Relaxed structures from a DFT study of the gas-phase abstraction Ta(CH3)3Cl2 + H → Ta(CH3)3Cl + HCl

They can include metastable forms and fragments. Learned potentials proposed many of the starting structures.

A free molecule (3 C, 1 Cl, 9 H and 1 Ta atoms, doublet), relaxed in ωB97X-D3(BJ):
14
pbc="F F F"
Ta -0.337 0.155 -0.563
C -0.997 1.423 1.03
H -0.339 1.281 1.907
H -2.037 1.212 1.345
H -0.937 2.489 0.743
C -0.497 -1.744 0.412
H 0.145 -1.799 1.312
H -1.541 -1.925 0.727
H -0.207 -2.567 -0.266
C 1.76 0.166 -0.986
H 2.044 1.104 -1.498
H 2.071 -0.679 -1.63
H 2.34 0.114 -0.047
Cl -1.469 0.769 -2.487

The reactants' complex (3 C, 2 Cl, 10 H and 1 Ta atoms, doublet), relaxed in ωB97X-D3(BJ):
16
pbc="F F F"
Ta 0.24 0.087 0.005
C 2.274 0.426 0.584
H 2.475 1.511 0.543
H 2.945 -0.062 -0.145
H 2.504 0.055 1.592
C -1.241 1.582 0.404
H -1.353 2.314 -0.408
H -2.211 1.086 0.582
H -0.965 2.111 1.333
C -0.295 -1.712 -1.026
H -1.104 -1.488 -1.743
H 0.576 -2.06 -1.608
H -0.623 -2.517 -0.352
Cl 0.73 1.052 -2.055
Cl -0.246 -0.873 2.064
H -3.707 -1.512 0.23

The reactants' complex (3 C, 2 Cl, 10 H and 1 Ta atoms, doublet), relaxed in ωB97X-D3(BJ):
16
pbc="F F F"
Ta 0.017 0.078 -0.102
C 2.113 0.306 0.335
H 2.389 1.361 0.499
H 2.645 -0.041 -0.572
H 2.46 -0.29 1.193
C -1.611 1.349 0.508
H -2.323 1.348 -0.338
H -2.138 1 1.409
H -1.286 2.39 0.668
C -0.534 -1.71 -1.165
H -0.536 -1.526 -2.251
H 0.175 -2.525 -0.94
H -1.537 -2.049 -0.856
Cl 0.287 1.359 -2.009
Cl -0.305 -1.4 1.837
H 0.182 0.351 1.785
